Relaxed structures from a DFT study of one Ag atom on free-standing pristine monolayer 1H-MoS2, at 2% biaxial tension

They can include metastable forms and reference structures, such as a clean host or a free molecule. Learned potentials proposed many of the starting structures, and made any amorphous part.

A slab (AgMo27S54, net moment 1 μB), relaxed in r2SCAN+rVV10:
82
Lattice="14.5613 8.407 0 -14.5613 8.407 0 0 0 17" pbc="T T F"
S -1.624 0.938 6.019
S 1.623 0.937 6.014
S -6.477 3.74 6.007
S -3.242 3.745 6.005
S 0 3.736 6.012
S 3.241 3.737 6.009
S 6.475 3.739 6.007
S -11.323 6.538 6.006
S -8.094 6.543 6.007
S -4.857 6.541 6.005
S -1.618 6.537 6.008
S 1.619 6.536 6.009
S 4.855 6.538 6.007
S 8.091 6.54 6.008
S 11.325 6.539 6.013
S -9.708 9.349 6.012
S -6.469 9.343 6.006
S -3.236 9.34 6.007
S 0 9.336 6.007
S 3.235 9.337 6.006
S 6.467 9.343 6.005
S 9.696 9.341 6.004
S -4.851 12.143 6.009
S -1.617 12.137 6.008
S 1.611 12.139 6.012
S 4.848 12.145 6.007
S 0 14.939 6.014
Mo 0.007 1.871 7.548
Mo 3.239 1.88 7.55
Mo -8.095 4.674 7.542
Mo -4.857 4.675 7.541
Mo -1.62 4.671 7.546
Mo 1.624 4.67 7.545
Mo 4.859 4.673 7.544
Mo 8.091 4.672 7.543
Mo -12.935 7.469 7.542
Mo -9.711 7.473 7.545
Mo -6.474 7.476 7.542
Mo -3.238 7.472 7.542
Mo -0.001 7.471 7.543
Mo 3.237 7.471 7.543
Mo 6.471 7.474 7.542
Mo 9.704 7.475 7.545
Mo -8.082 10.279 7.543
Mo -4.853 10.275 7.543
Mo -1.617 10.269 7.544
Mo 1.619 10.267 7.543
Mo 4.85 10.275 7.542
Mo 8.084 10.276 7.541
Mo 11.301 10.287 7.535
Mo -3.232 13.072 7.545
Mo -0.01 13.067 7.548
Mo 3.234 13.08 7.546
Mo -1.615 15.874 7.549
S -1.614 0.932 9.089
S 1.617 0.933 9.086
S -6.477 3.74 9.076
S -3.246 3.743 9.076
S -0.002 3.741 9.082
S 3.245 3.748 9.085
S 6.477 3.739 9.08
S -11.323 6.537 9.084
S -8.09 6.541 9.078
S -4.858 6.542 9.078
S -1.619 6.539 9.078
S 1.619 6.538 9.079
S 4.855 6.541 9.079
S 8.088 6.54 9.078
S 11.32 6.538 9.081
S -9.701 9.343 9.08
S -6.469 9.342 9.079
S -3.238 9.338 9.078
S 0.001 9.335 9.08
S 3.236 9.338 9.079
S 6.467 9.343 9.078
S 9.695 9.346 9.077
S -4.852 12.142 9.079
S -1.623 12.129 9.085
S 1.618 12.138 9.079
S 4.851 12.143 9.078
S 0.001 14.947 9.086
Ag 14.536 8.418 10.996

A slab (AgMo27S54, net moment 1 μB), relaxed in r2SCAN+rVV10:
82
Lattice="14.5613 8.407 0 -14.5613 8.407 0 0 0 17" pbc="T T F"
S 1.616 0.934 6.106
S -6.486 3.744 6.089
S -3.256 3.747 6.088
S 3.235 3.748 6.088
S 6.465 3.744 6.088
S -0.01 3.753 6.107
S -8.102 6.545 6.087
S -4.868 6.546 6.089
S -1.635 6.547 6.089
S 1.614 6.547 6.089
S 4.847 6.547 6.088
S 8.081 6.546 6.087
S 11.315 6.537 6.089
S -6.481 9.346 6.084
S -3.247 9.347 6.084
S -0.011 9.344 6.087
S 3.226 9.347 6.085
S 6.46 9.346 6.085
S 12.924 9.341 6.107
S -9.713 9.35 6.088
S 9.692 9.351 6.089
S -4.865 12.148 6.084
S -1.629 12.144 6.088
S 1.608 12.144 6.088
S 4.844 12.148 6.085
S -0.011 14.939 6.088
S 3.224 14.945 6.089
Mo -3.269 1.89 7.628
Mo -0.01 1.873 7.62
Mo 3.248 1.89 7.627
Mo -4.87 4.679 7.628
Mo -1.655 4.687 7.627
Mo 1.633 4.688 7.628
Mo 4.849 4.679 7.627
Mo 8.082 4.676 7.621
Mo -9.718 7.478 7.624
Mo -6.484 7.481 7.622
Mo -3.249 7.485 7.622
Mo -0.01 7.478 7.624
Mo 3.228 7.485 7.622
Mo 6.463 7.481 7.622
Mo 9.697 7.479 7.624
Mo -8.094 10.28 7.622
Mo -4.864 10.28 7.62
Mo -1.63 10.277 7.622
Mo 1.608 10.277 7.622
Mo 4.843 10.281 7.621
Mo 8.072 10.28 7.623
Mo -3.251 13.077 7.622
Mo -0.011 13.076 7.627
Mo 3.229 13.078 7.622
Mo 6.458 13.083 7.622
Mo -1.626 15.857 7.627
Mo 1.604 15.858 7.627
S 6.471 3.742 9.158
S -3.262 3.751 9.165
S -0.01 3.777 9.159
S 3.242 3.751 9.165
S -8.1 6.544 9.156
S 8.079 6.544 9.156
S 11.309 6.532 9.159
S -4.869 6.552 9.158
S -1.636 6.555 9.158
S 1.615 6.555 9.159
S 4.848 6.552 9.158
S -12.924 9.329 9.159
S -9.706 9.348 9.158
S -6.479 9.347 9.157
S -3.248 9.349 9.158
S -0.011 9.346 9.156
S 3.227 9.349 9.158
S 6.458 9.347 9.158
S 9.684 9.348 9.159
S 12.902 9.328 9.159
S -4.866 12.146 9.157
S -1.633 12.141 9.158
S 1.612 12.141 9.158
S 4.844 12.146 9.158
S 8.07 12.149 9.158
S -0.011 14.932 9.165
S 3.231 14.94 9.158
Ag -0.02 1.879 10.916

A slab (AgMo27S54, net moment 1 μB), relaxed in r2SCAN+rVV10:
82
Lattice="14.5613 8.407 0 -14.5613 8.407 0 0 0 17" pbc="T T F"
S -3.241 3.719 6.004
S -0.006 3.717 6.01
S 3.24 3.718 6.01
S -8.092 6.518 6.004
S -4.859 6.519 6.003
S -1.625 6.513 6.008
S 1.617 6.519 6.002
S 4.859 6.513 6.008
S 8.092 6.519 6.003
S -12.945 9.313 6.015
S -9.709 9.319 6.009
S -6.474 9.321 6.005
S -3.24 9.321 6.002
S -0.003 9.314 6.003
S 3.236 9.314 6.003
S 6.473 9.321 6.002
S 9.708 9.321 6.005
S 12.942 9.319 6.008
S -8.086 12.125 6.004
S -4.854 12.122 6.003
S -1.62 12.117 6.001
S 1.617 12.115 6.003
S 4.853 12.117 6.001
S 8.088 12.123 6.003
S -3.235 14.925 6.004
S -0.006 14.915 6.001
S 3.24 14.915 6.001
Mo -0.006 1.852 7.545
Mo -1.631 4.646 7.545
Mo 4.866 4.645 7.544
Mo -4.86 4.652 7.54
Mo 1.616 4.657 7.539
Mo -9.709 7.448 7.542
Mo 0 7.448 7.542
Mo 3.233 7.448 7.542
Mo -6.475 7.452 7.54
Mo -3.244 7.456 7.539
Mo 6.477 7.456 7.539
Mo 9.708 7.452 7.539
Mo 1.617 10.247 7.538
Mo -11.323 10.259 7.546
Mo -8.088 10.26 7.541
Mo -4.855 10.255 7.539
Mo -1.621 10.25 7.538
Mo 4.855 10.25 7.538
Mo 8.089 10.255 7.539
Mo 11.322 10.259 7.541
Mo -6.468 13.059 7.54
Mo -3.236 13.055 7.538
Mo -0.003 13.051 7.538
Mo 3.237 13.051 7.538
Mo 6.47 13.055 7.538
Mo 1.618 15.832 7.531
Mo -1.619 15.855 7.542
S -3.251 3.717 9.081
S 0.001 3.715 9.083
S 3.233 3.715 9.084
S -8.091 6.515 9.075
S -4.859 6.521 9.076
S -1.624 6.521 9.076
S 1.617 6.52 9.081
S 4.857 6.52 9.075
S 8.093 6.521 9.076
S -12.945 9.324 9.087
S -9.705 9.315 9.078
S -6.472 9.321 9.075
S -3.239 9.322 9.075
S -0.003 9.318 9.074
S 3.236 9.318 9.074
S 6.473 9.321 9.075
S 9.706 9.321 9.075
S 12.939 9.315 9.078
S -8.076 12.124 9.081
S -4.852 12.122 9.075
S -1.62 12.117 9.074
S 1.617 12.116 9.072
S 4.853 12.117 9.074
S 8.085 12.122 9.075
S -3.237 14.922 9.075
S -0.002 14.913 9.073
S 3.236 14.912 9.073
Ag 1.618 2.757 10.999
